Relaxed structures: P63/mmc Zr(0001) on Cmcm YSi(001)

5 cells of Zr(0001) on 2 of YSi(001), with [1-100] along [1-10]; the film is strained by +2.6% and −3.2% in the plane and +0.0% along its normal. The learned potential PET-MAD placed the film on the substrate, for up to three pairs of terminations. DFT then relaxed up to 6 Å on each side of the interface, with the rest of the substrate held and the rest of the film rigid, and the same atoms of each slab alone.

The interface (12 Si, 12 Y and 25 Zr atoms), relaxed in r2SCAN+rVV10:
49
Lattice="-2.1381 5.2628 0 -6.4143 -5.2628 0 0 0 35.84" pbc="T T F"
Si -6.418 0.632 6.827
Si -2.141 0.631 6.827
Y -4.277 -1.405 6.852
Y -2.139 3.858 6.852
Y -6.413 -3.775 8.749
Y -4.275 1.488 8.749
Si -6.414 -0.788 8.759
Si -2.138 -0.788 8.759
Y -4.276 -1.492 10.682
Si -6.415 0.765 10.7
Si -2.139 0.765 10.7
Y -2.138 3.77 10.682
Y -6.42 -3.798 12.614
Si -6.414 -0.818 12.619
Si -2.144 -0.824 12.604
Y -4.278 1.455 12.616
Si -2.141 0.748 14.511
Si -6.424 0.786 14.516
Y -4.257 -1.458 14.635
Y -2.159 3.79 14.58
Y -6.486 -3.681 16.326
Y -4.218 1.531 16.408
Si -6.418 -0.576 16.517
Si -2.107 -0.789 16.739
Zr -4.504 -0.999 18.425
Zr -1.801 3.77 18.38
Zr -6.926 1.099 18.909
Zr -1.737 0.747 19.016
Zr -4.294 2.407 19.325
Zr -6.05 -2.227 21.125
Zr -3.136 -1.004 21.368
Zr -2.15 5.132 21.432
Zr -5.619 0.887 21.564
Zr -2.491 2.064 21.606
Zr -5.168 -3.828 24.011
Zr -7.733 -1.723 24.011
Zr -4.74 -0.671 24.011
Zr -1.747 0.382 24.011
Zr -4.312 2.487 24.011
Zr -5.922 -2.149 26.618
Zr -2.929 -1.096 26.618
Zr -8.488 -0.044 26.618
Zr -5.494 1.009 26.618
Zr -2.501 2.061 26.618
Zr -5.138 -3.803 29.044
Zr -7.704 -1.698 29.044
Zr -4.71 -0.645 29.044
Zr -1.717 0.407 29.044
Zr -4.283 2.512 29.044

The slab of Cmcm YSi(001) alone (12 Si and 12 Y atoms), relaxed in r2SCAN+rVV10:
24
Lattice="-2.1381 5.2628 0 -6.4143 -5.2628 0 0 0 23.04" pbc="T T F"
Y -4.277 -1.405 6.728
Si -6.418 0.632 6.704
Si -2.141 0.631 6.704
Y -2.139 3.858 6.728
Y -6.413 -3.775 8.625
Si -6.414 -0.788 8.635
Si -2.138 -0.788 8.635
Y -4.275 1.488 8.625
Y -4.276 -1.492 10.558
Si -6.415 0.765 10.577
Si -2.139 0.765 10.577
Y -2.138 3.77 10.558
Y -6.42 -3.81 12.511
Si -6.416 -0.835 12.479
Si -2.14 -0.834 12.479
Y -4.282 1.453 12.511
Si -6.416 0.717 14.437
Si -2.14 0.717 14.437
Y -4.275 -1.52 14.45
Y -2.137 3.743 14.45
Y -6.416 -3.893 16.349
Y -4.278 1.369 16.349
Si -6.418 -0.67 16.391
Si -2.142 -0.67 16.391

The strained slab of P63/mmc Zr(0001) alone (25 Zr atoms), relaxed in r2SCAN+rVV10:
25
Lattice="-2.1381 5.2628 0 -6.4143 -5.2628 0 0 0 24" pbc="T T F"
Zr -5.246 -3.896 6.961
Zr -7.809 -1.792 6.962
Zr -4.818 -0.741 6.96
Zr -1.826 0.313 6.96
Zr -4.388 2.421 6.962
Zr -6.013 -2.173 9.377
Zr -3.02 -1.121 9.377
Zr -5.585 0.984 9.378
Zr -2.591 2.037 9.378
Zr -2.165 5.194 9.378
Zr -5.243 -3.831 12.001
Zr -7.809 -1.726 12.001
Zr -4.815 -0.673 12.001
Zr -1.822 0.379 12.001
Zr -4.388 2.484 12.001
Zr -5.997 -2.151 14.608
Zr -3.004 -1.099 14.608
Zr -5.57 1.006 14.608
Zr -2.576 2.059 14.608
Zr -2.149 5.216 14.608
Zr -5.213 -3.806 17.034
Zr -7.779 -1.7 17.034
Zr -4.786 -0.648 17.034
Zr -1.792 0.405 17.034
Zr -4.358 2.51 17.034
